Fr2SbIBr4 (I4mm)

Fr2SbIBr4 was modelled from Fr2PBr5 (I4mm; itself a constructed crystal) by replacing 20% of the Br by I in an ordered pattern, then replacing P by Sb.

We optimised the atoms and lattice with plane-wave r2SCAN in our DFT code, keeping the symmetry. For comparison we relaxed it with the hybrid HSE06 (VASP) and PBEsol (our DFT code).

Computing times, on virtual CPUs of a shared AMD EPYC server
Method | k-points | One run
r2SCAN (our DFT code) | 4×4×4 | 85 s on 1 CPU
PBEsol (our DFT code) | 4×4×4 | 49 s on 1 CPU
r2SCAN+SOC (our DFT code) | 4×4×4 | 82 s on 2 CPUs
MS0 (VASP) | 4×4×4 | not given
DD-r2SCANH (VASP) | 2×2×2 | not given
HSE06 (VASP) | 2×2×2 | not given
One run is the wall time to compute the 8-atom cell from scratch, at fixed geometry with those k-points, plus any analysis of its bands, orbitals and charges, which differs between methods. One run of DD-r2SCANH (VASP) leaves out the run for its permittivity. Semilocal runs correct the energies, forces and stresses of HSE06 (VASP) for a coarse k-mesh, and a single run's time leaves them out.

Spin-orbit coupling is left out of the properties listed below, though the crystal holds I and Sb. The formation energy's elemental references include the Br2 molecule and the I2 molecule. The HSE06 k-mesh is coarse, which can put its gap about 0.05 eV off.

data_Fr2SbIBr4
_symmetry_space_group_name_H-M 'I4mm'
_symmetry_Int_Tables_number 107
_cell_length_a 8.434
_cell_length_b 8.434
_cell_length_c 10.188
_cell_angle_alpha 90
_cell_angle_beta 90
_cell_angle_gamma 90
loop_
_atom_site_label
_atom_site_fract_x
_atom_site_fract_y
_atom_site_fract_z
Sb1 0 0 0.7493
I1 0 0 0.0191
Br1 0.2645 0.2645 0.2493
Fr1 0 0.5 0.4983

At 0 K, r2SCAN finds a vibration that is very soft or unstable, though HSE06 finds no imaginary vibration at the zone centre.

Band gap (eV): r2SCAN gives 2.77, HSE06 gives 3.33, PBEsol gives 2.40
Formation energy (eV/atom): r2SCAN gives −1.444, HSE06 gives −1.308, PBEsol gives −1.300
Volume per atom (Å³): r2SCAN gives 45.30, HSE06 gives 46.52, PBEsol gives 42.76
Bulk modulus (GPa): HSE06 gives 7, PBEsol gives 9

In r2SCAN the gap is indirect; the valence edge is mainly Br p; the conduction edge is mainly Sb p and I p. The hybrid DD-r2SCANH in the program VASP disagrees on the band gap, giving 4.44 eV. LDA+SOC in the program VASP disagrees on the volume per atom, giving 39.27 Å³.